Relaxed structures from a DFT study of Hf(OiPr)4 adsorbed on amorphous Si3N4 with 4.3 NH2 and 4.3 NH per nm²

They can include metastable forms and reference structures, such as a clean host or a free molecule. Learned potentials proposed many of the starting structures, and made any amorphous part.

A slab (C12H84HfN92O4Si62), relaxed in r2SCAN+rVV10 with the first 78 atoms held:
255
Lattice="14.8504 0 0 -0.2059 15.6823 0 0 0 33" pbc="T T F"
H 13.02 4.703 5
H 5.492 12.544 5
H 11.577 2.737 5.169
H 2.224 5.796 5.18
H 4.048 10.578 5.169
H 9.546 13.637 5.18
H 4.895 0.087 5.398
H 6.408 2.757 5.417
H 12.217 7.928 5.398
H 13.73 10.598 5.417
H 0.223 4.558 5.589
H 7.545 12.399 5.589
H 4.157 3.87 5.727
H 11.479 11.711 5.727
H 0.017 7.137 5.786
H 7.34 14.978 5.786
Si 12.192 3.86 5.898
Si 4.664 11.701 5.898
H 9.923 7.277 6.009
H 2.395 15.118 6.009
H 13.265 0.943 6.179
H 5.737 8.784 6.179
N 12.342 7.451 6.282
N 4.814 15.292 6.282
H 1.965 1.413 6.474
N 8.97 2.868 6.483
N 0.587 4.529 6.536
Si 2.178 5.07 6.478
H 9.287 9.254 6.474
N 1.441 10.709 6.483
N 7.909 12.37 6.536
Si 9.501 12.911 6.478
N 3.631 4.099 6.553
H 8.647 6.42 6.608
H 5.314 6.986 6.606
N 10.953 11.94 6.553
H 1.118 14.262 6.608
H 12.636 14.827 6.606
Si 7.124 2.7 6.714
N 10.98 4.927 6.706
Si 14.446 10.541 6.714
N 3.452 12.768 6.706
N 5.484 6.014 6.828
N 12.807 13.855 6.828
Si 10.975 6.671 6.867
Si 13.918 7.426 6.882
Si 3.447 14.512 6.867
Si 6.389 15.267 6.882
N 8.33 5.551 7.019
N 0.802 13.392 7.019
N 13.073 3.293 7.276
N 5.545 11.134 7.276
N 2.119 1.667 7.433
Si 9.514 4.366 7.401
N 9.441 9.508 7.433
Si 1.986 12.207 7.401
N 6.909 1.189 7.522
Si 13.011 1.568 7.501
N 14.232 9.03 7.522
Si 5.483 9.409 7.501
Si 4.238 5.205 7.707
Si 11.56 13.046 7.707
Si 14.318 4.451 7.774
Si 6.811 5.541 7.783
N 2.79 6.118 7.84
Si 6.79 12.292 7.774
Si 14.133 13.382 7.783
N 10.112 13.959 7.84
Si 9.845 1.893 7.914
N 6.641 3.792 7.904
Si 2.317 9.735 7.914
N 13.963 11.633 7.904
N 11.346 1.037 7.985
N 3.818 8.878 7.985
N 14.023 6.166 8.137
N 6.495 14.007 8.137
N 10.729 7.092 8.543
N 3.201 14.934 8.543
Si 3.138 1.017 8.627
N 14.398 1.113 8.569
Si 0.95 2.167 8.618
Si 10.487 8.886 8.628
N 6.853 8.977 8.567
Si 8.272 9.998 8.613
N 9.872 3.38 8.78
Si 2.888 7.549 8.835
N 2.341 11.24 8.787
Si 10.309 15.399 8.764
N 9.07 0.675 8.942
N 1.49 8.557 8.878
N 4.626 1.673 8.999
Si 5.553 3.079 9.037
N 0.437 3.77 8.996
N 7.782 11.602 9.004
N 11.937 9.613 9.066
Si 12.882 11.051 9.143
Si 7.402 1.062 9.203
Si 14.706 9.009 9.238
N 4.681 4.516 9.341
N 6.432 6.353 9.325
N 11.844 12.433 9.297
N 13.766 14.15 9.397
N 2.134 1.827 9.812
Si 13.829 6.38 9.822
N 9.433 9.633 9.82
Si 6.265 14.148 9.845
Si 6.997 7.835 9.912
Si 14.416 15.637 9.944
N 6.83 2.459 10.063
Si 11.043 6.253 10.098
Si 3.46 14.062 10.131
N 6.385 0.088 10.234
N 14.134 10.431 10.159
N 11.28 15.236 10.191
N 12.546 5.352 10.289
N 13.694 7.994 10.252
N 4.985 13.134 10.29
Si 12.311 13.784 10.267
H 8.456 14.291 10.346
Si 10.234 3.4 10.433
N 3.518 7.346 10.447
Si 5.73 5.331 10.514
Si 2.631 11.204 10.461
Si 4.947 0.982 10.601
Si 0.728 4.349 10.604
N 0.426 5.989 10.572
N 8.421 7.233 10.65
Si 12.254 8.861 10.641
N 9.984 5.067 10.739
Si 8.005 12.091 10.661
N 7.683 13.737 10.702
N 11.781 2.677 10.787
N 4.184 10.447 10.795
N 0.939 15.039 10.751
N 2.438 12.876 10.852
N 3.584 15.494 11.142
Si 12.097 0.978 11.153
Si 2.719 2.65 11.241
N 2.336 4.318 11.202
N 11.08 7.647 11.159
N 13.813 0.768 11.273
N 6.16 8.536 11.277
Si 4.405 8.752 11.262
Si 9.957 10.312 11.312
Si 12.784 4.002 11.402
N 7.165 4.685 11.385
Si 8.528 5.697 11.421
N 1.581 10.287 11.435
Si 5.174 11.76 11.392
N 9.553 11.955 11.415
N 9.134 2.636 11.502
Si 7.476 3.006 11.523
Si 3.12 5.906 11.527
H 0.591 6.473 11.45
N 4.383 2.337 11.552
N 14.444 3.489 11.605
N 6.841 11.241 11.6
N 11.632 10.132 11.659
Si -0.02 10.848 11.701
Si 1.028 13.527 11.707
Si 2.204 0.095 11.897
N 4.771 5.651 11.898
Si 9.462 7.836 11.885
N 12.074 13.392 11.935
N 14.681 12.459 12.088
Si 14.776 1.905 12.242
H 9.52 1.988 12.175
H 2.041 9.758 12.168
N 1.687 1.711 12.331
Si 7.135 9.65 12.254
H 12.95 12.944 12.306
H 8.517 14.257 12.314
N 8.906 9.395 12.371
Si 10.495 12.989 12.408
H 4.768 2.49 12.478
H 11.977 10.097 12.612
N 11.383 0.782 12.742
H 5.091 5.161 12.72
N 2.148 6.445 12.829
H 9.795 15.229 12.798
N 9.021 6.503 12.901
N 3.83 8.714 12.907
H 14.368 8.864 12.905
N 9.385 14.278 12.87
N 6.824 2.345 12.995
N 12.308 4.54 12.966
N 14.162 9.854 12.989
N 4.722 12.293 12.966
N 1.64 14.54 13.022
H 6.986 1.352 13.133
H 11.393 4.954 13.064
H 3.768 12.608 13.081
H 11.842 0.012 13.225
H 2.211 7.38 13.202
H 11.586 1.609 13.298
H 1.638 5.786 13.392
H 4.125 7.885 13.411
H 4.2 9.511 13.416
H 9.603 6.101 13.62
H 12.536 3.94 13.747
H 4.998 11.681 13.723
N 14.087 1.821 13.833
H 7.139 2.828 13.828
H 12.435 11.547 13.78
H 2.196 14.229 13.803
N 6.514 9.64 13.875
H 14.473 10.162 13.902
O 10.597 12.456 14.023
H 5.517 14.402 14.129
H 14.063 0.869 14.184
H 6.382 8.707 14.248
H 10.66 9.858 14.426
H 14.609 2.37 14.507
H 7.148 10.124 14.505
C 11.736 11.724 14.6
H 9.792 1.905 14.909
H 5.931 1.018 15.094
Hf 9.082 13.812 15.084
C 5.904 14.54 15.145
O 7.321 14.545 15.062
C 11.246 10.41 15.164
H 12.756 13.54 15.153
H 12.102 9.799 15.456
H 5.897 12.439 15.639
C 12.415 12.612 15.617
C 5.623 0.178 15.716
H 12.182 1.426 15.663
H 4.532 0.185 15.766
H 8.435 1.329 15.892
C 9.453 1.72 15.932
O 10.135 15.164 15.923
H 10.613 10.585 16.033
H 13.29 12.097 16.02
H 4.365 13.266 15.965
C 5.452 13.368 15.999
O 8.822 12.341 16.325
H 11.744 12.849 16.447
H 9.445 2.669 16.473
C 10.378 0.723 16.611
H 6.016 0.324 16.726
C 11.813 1.21 16.668
H 6.964 10.496 16.838
H 5.754 13.517 17.039
H 12.456 0.452 17.118
H 8.58 9.802 17.065
H 11.884 2.123 17.262
C 7.842 10.489 17.486
H 10.02 0.542 17.635
C 8.428 11.886 17.601
H 7.647 12.559 17.984
H 10.398 11.252 18.229
H 7.539 10.114 18.466
C 9.613 11.938 18.555
H 10.029 12.947 18.587
H 9.308 11.657 19.565

A slab (C12H84HfN92O4Si62), relaxed in r2SCAN+rVV10 with the first 78 atoms held:
255
Lattice="14.8504 0 0 -0.2059 15.6823 0 0 0 33" pbc="T T F"
H 13.02 4.703 5
H 5.492 12.544 5
H 11.577 2.737 5.169
H 2.224 5.796 5.18
H 4.048 10.578 5.169
H 9.546 13.637 5.18
H 4.895 0.087 5.398
H 6.408 2.757 5.417
H 12.217 7.928 5.398
H 13.73 10.598 5.417
H 0.223 4.558 5.589
H 7.545 12.399 5.589
H 4.157 3.87 5.727
H 11.479 11.711 5.727
H 0.017 7.137 5.786
H 7.34 14.978 5.786
Si 12.192 3.86 5.898
Si 4.664 11.701 5.898
H 9.923 7.277 6.009
H 2.395 15.118 6.009
H 13.265 0.943 6.179
H 5.737 8.784 6.179
N 12.342 7.451 6.282
N 4.814 15.292 6.282
H 1.965 1.413 6.474
N 8.97 2.868 6.483
N 0.587 4.529 6.536
Si 2.178 5.07 6.478
H 9.287 9.254 6.474
N 1.441 10.709 6.483
N 7.909 12.37 6.536
Si 9.501 12.911 6.478
N 3.631 4.099 6.553
H 8.647 6.42 6.608
H 5.314 6.986 6.606
N 10.953 11.94 6.553
H 1.118 14.262 6.608
H 12.636 14.827 6.606
Si 7.124 2.7 6.714
N 10.98 4.927 6.706
Si 14.446 10.541 6.714
N 3.452 12.768 6.706
N 5.484 6.014 6.828
N 12.807 13.855 6.828
Si 10.975 6.671 6.867
Si 13.918 7.426 6.882
Si 3.447 14.512 6.867
Si 6.389 15.267 6.882
N 8.33 5.551 7.019
N 0.802 13.392 7.019
N 13.073 3.293 7.276
N 5.545 11.134 7.276
N 2.119 1.667 7.433
Si 9.514 4.366 7.401
N 9.441 9.508 7.433
Si 1.986 12.207 7.401
N 6.909 1.189 7.522
Si 13.011 1.568 7.501
N 14.232 9.03 7.522
Si 5.483 9.409 7.501
Si 4.238 5.205 7.707
Si 11.56 13.046 7.707
Si 14.318 4.451 7.774
Si 6.811 5.541 7.783
N 2.79 6.118 7.84
Si 6.79 12.292 7.774
Si 14.133 13.382 7.783
N 10.112 13.959 7.84
Si 9.845 1.893 7.914
N 6.641 3.792 7.904
Si 2.317 9.735 7.914
N 13.963 11.633 7.904
N 11.346 1.037 7.985
N 3.818 8.878 7.985
N 14.023 6.166 8.137
N 6.495 14.007 8.137
N 10.729 7.092 8.543
N 3.201 14.934 8.543
N 6.864 9.011 8.547
Si 3.141 1.029 8.63
N 14.389 1.168 8.559
Si 0.965 2.195 8.619
Si 10.47 8.868 8.618
Si 8.288 10.037 8.614
N 9.856 3.395 8.791
Si 2.902 7.547 8.841
N 2.32 11.234 8.785
Si 10.223 15.389 8.838
N 9.026 0.709 8.889
N 1.499 8.554 8.888
N 4.629 1.679 8.996
Si 5.54 3.094 9.041
N 0.448 3.792 8.998
N 11.953 9.525 8.987
Si 12.865 10.941 9.037
N 7.755 11.626 9.013
Si 7.379 1.087 9.221
Si 14.706 8.926 9.214
N 4.675 4.533 9.345
N 6.412 6.387 9.303
N 11.997 12.376 9.344
N 13.74 14.228 9.317
N 2.152 1.869 9.809
Si 13.818 6.341 9.827
N 9.488 9.716 9.794
Si 6.268 14.181 9.826
Si 14.515 0.034 9.898
Si 6.977 7.871 9.868
N 6.779 2.481 10.109
Si 11.052 6.257 10.096
N 14.099 10.319 10.102
Si 3.494 14.1 10.105
N 13.687 7.951 10.249
N 6.358 0.107 10.252
N 12.526 5.322 10.273
N 4.984 13.159 10.294
Si 2.639 11.257 10.442
Si 10.186 3.414 10.452
Si 5.726 5.358 10.508
N 3.505 7.396 10.463
Si 13.04 13.213 10.512
N 10.838 15.215 10.459
Si 4.934 1.019 10.624
Si 0.715 4.345 10.623
N 0.409 5.98 10.597
N 8.431 7.324 10.579
Si 12.27 8.867 10.604
Si 8.012 12.175 10.64
N 7.7 13.806 10.611
N 0.899 15.149 10.616
N 11.713 2.666 10.828
N 9.981 5.103 10.777
N 4.162 10.493 10.798
N 2.423 12.932 10.762
N 11.093 7.676 11.128
N 3.55 15.511 11.142
N 2.319 4.334 11.236
N 6.164 8.585 11.242
Si 10.029 10.526 11.236
N 9.625 12.181 11.244
N 13.692 0.75 11.265
Si 11.943 0.954 11.278
Si 2.699 2.667 11.269
N 7.196 4.772 11.323
Si 4.412 8.789 11.263
Si 12.744 3.979 11.408
Si 8.528 5.796 11.374
Si 5.186 11.779 11.393
N 14.483 12.594 11.377
Si 0.988 13.627 11.429
N 9.083 2.635 11.501
Si 7.454 3.092 11.547
Si 3.129 5.92 11.546
H 0.566 6.461 11.48
N 1.548 10.506 11.527
Si -0.095 10.911 11.55
Si 10.423 13.778 11.541
H 7.869 14.307 11.479
N 4.333 2.316 11.603
N 14.407 3.469 11.586
N 11.668 10.188 11.571
N 6.855 11.293 11.625
Si 2.146 0.12 11.841
Si 9.487 7.988 11.773
N 4.765 5.573 11.884
N 12.072 13.502 11.901
Si 14.701 1.884 12.23
Si 7.193 9.682 12.211
H 1.926 9.844 12.193
N 1.621 1.703 12.313
H 9.503 2.123 12.27
N 8.951 9.555 12.267
H 4.85 2.721 12.376
H 12.119 10.445 12.443
H 12.399 13.013 12.721
H 5.231 5.831 12.76
N 2.154 6.529 12.815
N 9.436 14.346 12.821
N 11.351 0.933 12.915
N 8.998 6.672 12.863
N 3.91 8.799 12.926
N 1.468 14.483 12.879
N 12.306 4.527 12.98
N 14.053 10.335 13.033
N 4.657 12.093 13.018
N 6.748 2.648 13.054
H 3.73 12.496 13.094
H 11.347 4.789 13.157
H 2.385 7.441 13.187
H 14.126 9.342 13.222
H 9.558 15.28 13.187
H 4.013 9.72 13.344
H 11.64 0.11 13.434
H 6.938 1.737 13.45
H 11.73 1.732 13.416
H 9.71 6.242 13.448
H 1.837 5.88 13.52
H 4.349 8.093 13.514
H 9.072 13.683 13.486
H 5.295 12.64 13.581
H 2.029 14.11 13.631
N 14.066 1.812 13.839
H 6.847 3.362 13.766
H 12.681 3.995 13.754
N 6.874 9.293 13.896
H 14.364 10.837 13.855
H 10.934 8.886 13.977
H 13.911 0.867 14.168
H 5.908 9.311 14.2
O 5.868 6.539 14.429
H 14.677 2.267 14.508
H 4.22 5.328 14.509
H 7.416 9.9 14.508
H 9.57 10.865 14.516
Hf 7.771 7.17 14.937
H 10.053 3.281 14.959
C 10.57 9.016 15.014
H 11.232 11.086 15.092
C 4.884 5.867 15.205
O 9.398 8.287 15.188
C 10.315 10.505 15.229
O 8.51 5.389 15.347
H 3.52 7.562 15.331
H 8.434 2.725 15.399
H 6.129 4.136 15.62
H 11.869 7.454 15.749
C 9.341 3.192 15.786
H 12.589 9.072 15.797
C 11.665 8.507 15.943
C 4.042 6.867 15.991
C 5.486 4.837 16.154
H 11.068 5.274 16.194
H 9.947 10.673 16.246
C 9.038 4.572 16.356
H 9.77 2.536 16.546
H 4.692 4.27 16.646
H 3.288 6.349 16.59
H 4.691 7.436 16.66
O 7.155 7.737 16.705
H 6.087 5.333 16.919
C 10.285 5.205 16.955
H 11.354 8.612 16.986
H 7.142 10.36 17.086
H 8.285 4.46 17.153
H 10.068 6.215 17.306
H 8.753 8.585 17.657
H 10.665 4.613 17.791
C 7.679 8.404 17.824
C 6.986 9.75 17.98
H 5.911 9.605 18.114
H 7.375 10.299 18.84
H 8.009 6.572 18.912
C 7.508 7.531 19.058
H 6.447 7.338 19.237
H 7.93 8.011 19.944

A slab (C12H84HfN92O4Si62), relaxed in r2SCAN+rVV10 with the first 78 atoms held:
255
Lattice="14.8504 0 0 -0.2059 15.6823 0 0 0 33" pbc="T T F"
H 13.02 4.703 5
H 5.492 12.544 5
H 11.577 2.737 5.169
H 2.224 5.796 5.18
H 4.048 10.578 5.169
H 9.546 13.637 5.18
H 4.895 0.087 5.398
H 6.408 2.757 5.417
H 12.217 7.928 5.398
H 13.73 10.598 5.417
H 0.223 4.558 5.589
H 7.545 12.399 5.589
H 4.157 3.87 5.727
H 11.479 11.711 5.727
H 0.017 7.137 5.786
H 7.34 14.978 5.786
Si 12.192 3.86 5.898
Si 4.664 11.701 5.898
H 9.923 7.277 6.009
H 2.395 15.118 6.009
H 13.265 0.943 6.179
H 5.737 8.784 6.179
N 12.342 7.451 6.282
N 4.814 15.292 6.282
H 1.965 1.413 6.474
N 8.97 2.868 6.483
N 0.587 4.529 6.536
Si 2.178 5.07 6.478
H 9.287 9.254 6.474
N 1.441 10.709 6.483
N 7.909 12.37 6.536
Si 9.501 12.911 6.478
N 3.631 4.099 6.553
H 8.647 6.42 6.608
H 5.314 6.986 6.606
N 10.953 11.94 6.553
H 1.118 14.262 6.608
H 12.636 14.827 6.606
Si 7.124 2.7 6.714
N 10.98 4.927 6.706
Si 14.446 10.541 6.714
N 3.452 12.768 6.706
N 5.484 6.014 6.828
N 12.807 13.855 6.828
Si 10.975 6.671 6.867
Si 13.918 7.426 6.882
Si 3.447 14.512 6.867
Si 6.389 15.267 6.882
N 8.33 5.551 7.019
N 0.802 13.392 7.019
N 13.073 3.293 7.276
N 5.545 11.134 7.276
N 2.119 1.667 7.433
Si 9.514 4.366 7.401
N 9.441 9.508 7.433
Si 1.986 12.207 7.401
N 6.909 1.189 7.522
Si 13.011 1.568 7.501
N 14.232 9.03 7.522
Si 5.483 9.409 7.501
Si 4.238 5.205 7.707
Si 11.56 13.046 7.707
Si 14.318 4.451 7.774
Si 6.811 5.541 7.783
N 2.79 6.118 7.84
Si 6.79 12.292 7.774
Si 14.133 13.382 7.783
N 10.112 13.959 7.84
Si 9.845 1.893 7.914
N 6.641 3.792 7.904
Si 2.317 9.735 7.914
N 13.963 11.633 7.904
N 11.346 1.037 7.985
N 3.818 8.878 7.985
N 14.023 6.166 8.137
N 6.495 14.007 8.137
N 10.729 7.092 8.543
N 3.201 14.934 8.543
Si 3.161 1.043 8.631
N 14.378 1.135 8.566
Si 0.947 2.155 8.61
Si 10.462 8.858 8.626
N 6.869 8.952 8.57
Si 8.273 10.008 8.618
N 9.864 3.4 8.784
Si 2.988 7.556 8.767
N 2.342 11.223 8.78
Si 10.206 15.39 8.836
N 9.013 0.72 8.88
N 1.545 8.516 8.945
N 4.619 1.762 9.043
N 0.458 3.761 9.005
N 11.951 9.512 8.994
Si 12.875 10.921 9.036
N 7.758 11.61 8.997
Si 5.547 3.201 9.117
Si 7.373 1.161 9.244
Si 14.725 8.902 9.202
N 4.516 4.585 9.296
N 12.002 12.356 9.341
N 13.753 14.193 9.323
N 6.437 6.304 9.402
N 2.098 1.788 9.817
Si 13.799 6.306 9.846
N 9.46 9.672 9.81
Si 6.297 14.219 9.822
Si 7.09 7.795 9.943
Si 14.316 15.675 9.911
Si 10.996 6.225 10.128
N 14.149 10.298 10.063
Si 3.513 14.116 10.105
N 6.745 2.572 10.198
N 3.961 7.388 10.197
N 13.712 7.929 10.234
N 6.369 0.147 10.255
N 12.517 5.293 10.288
Si 4.984 5.928 10.275
N 5.012 13.204 10.3
H 1.137 6.454 10.379
Si 2.709 11.252 10.431
N 10.834 15.187 10.446
Si 10.165 3.37 10.453
Si 13.051 13.172 10.512
Si 12.275 8.828 10.598
Si 8.05 12.19 10.603
N 7.749 13.831 10.57
Si 4.95 1.054 10.656
Si 0.681 4.245 10.665
N 0.36 5.891 10.711
N 8.472 7.208 10.74
N 2.459 12.918 10.739
N 0.886 15.073 10.656
N 11.712 2.609 10.785
N 9.973 5.041 10.846
N 4.256 10.523 10.779
N 11.117 7.657 11.138
Si 4.571 8.824 11.15
Si 10.044 10.495 11.239
N 9.659 12.162 11.201
N 3.541 15.524 11.154
N 13.675 0.691 11.271
Si 11.924 0.912 11.256
Si 2.613 2.455 11.317
N 6.285 8.607 11.276
N 9.104 2.456 11.412
Si 12.7 3.918 11.39
N 2.227 4.107 11.431
Si 5.254 11.847 11.404
N 14.487 12.527 11.382
Si 0.999 13.538 11.423
H 7.903 14.318 11.447
N 11.707 10.181 11.549
N 1.61 10.491 11.503
Si -0.052 10.849 11.52
Si 10.441 13.749 11.529
N 14.363 3.395 11.599
N 6.915 11.332 11.605
N 4.267 2.244 11.726
Si 7.518 3.024 11.713
Si 8.565 5.699 11.694
H 4.78 3.107 11.844
N 4.724 5.488 11.941
Si 9.531 7.944 11.889
N 12.092 13.493 11.895
Si 1.926 15.675 11.895
H 9.552 1.901 12.133
N 7.359 4.642 12.061
Si 7.249 9.748 12.243
H 1.989 9.82 12.158
Si 14.647 1.801 12.253
N 9.011 9.557 12.328
N 1.557 1.546 12.369
H 5.621 5.139 12.361
Si 3.133 5.151 12.445
H 1.176 6.429 12.363
H 12.099 10.345 12.47
N 3.846 8.644 12.733
H 12.415 13.017 12.724
H 2.474 7.411 12.768
N 9.485 14.274 12.846
N 11.329 0.889 12.892
N 2.061 6.467 12.885
N 1.493 14.339 12.905
H 6.907 1.083 12.982
N 6.872 2.093 13.027
N 12.242 4.442 12.964
N 9.172 6.707 13.013
N 14.143 10.185 12.987
N 4.777 12.372 12.97
H 11.286 4.749 13.085
H 14.279 9.186 13.106
H 3.867 12.795 13.075
H 4.293 7.89 13.249
H 9.477 15.223 13.184
H 4.024 9.483 13.278
H 11.589 0.06 13.414
H 11.685 1.689 13.404
H 8.914 13.625 13.361
H 2.076 13.937 13.624
H 12.534 3.839 13.722
H 4.918 3.463 13.801
H 9.733 6.395 13.79
N 6.56 9.665 13.833
H 14.481 10.645 13.823
H 5.014 11.778 13.753
N 14.017 1.773 13.869
H 7.16 2.406 13.943
O 3.22 4.633 14.068
H 13.098 6.503 14.123
H 13.821 0.838 14.206
H 6.515 8.714 14.183
H 3.066 1.993 14.411
H 14.659 2.2 14.527
H 7.089 10.204 14.51
C 4.274 3.751 14.632
H 2.18 9.959 14.696
H 5.527 5.429 15.139
O 0.018 6.61 15.119
H 13.31 8.804 15.069
C 3.62 2.513 15.193
Hf 1.842 6.072 15.156
C 13.45 6.64 15.151
H 4.396 1.841 15.565
C 5.075 4.562 15.625
H 0.822 9.307 15.632
H 4.576 9.605 15.565
H 13.377 4.545 15.67
H 11.883 8.003 15.718
C 12.974 7.976 15.693
C 1.81 9.765 15.706
O 2.82 7.582 15.784
H 11.852 5.409 15.916
H 2.944 2.769 16.007
H 5.883 3.946 16.024
C 12.938 5.488 15.998
H 1.715 10.719 16.23
C 2.76 8.839 16.446
H 4.452 4.892 16.459
C 4.162 9.407 16.556
O 1.893 4.885 16.703
H 13.346 8.13 16.71
H 13.197 5.643 17.047
H 4.82 8.703 17.068
H 4.151 10.343 17.119
H 2.367 8.659 17.456
C 2.054 4.943 18.106
H 3.393 3.245 18.218
H 2.866 5.655 18.328
H 0.492 6.421 18.333
H 1.677 2.844 18.394
C 2.447 3.578 18.645
H -0.039 4.75 18.567
C 0.776 5.453 18.752
H 2.553 3.611 19.732
H 0.902 5.564 19.831
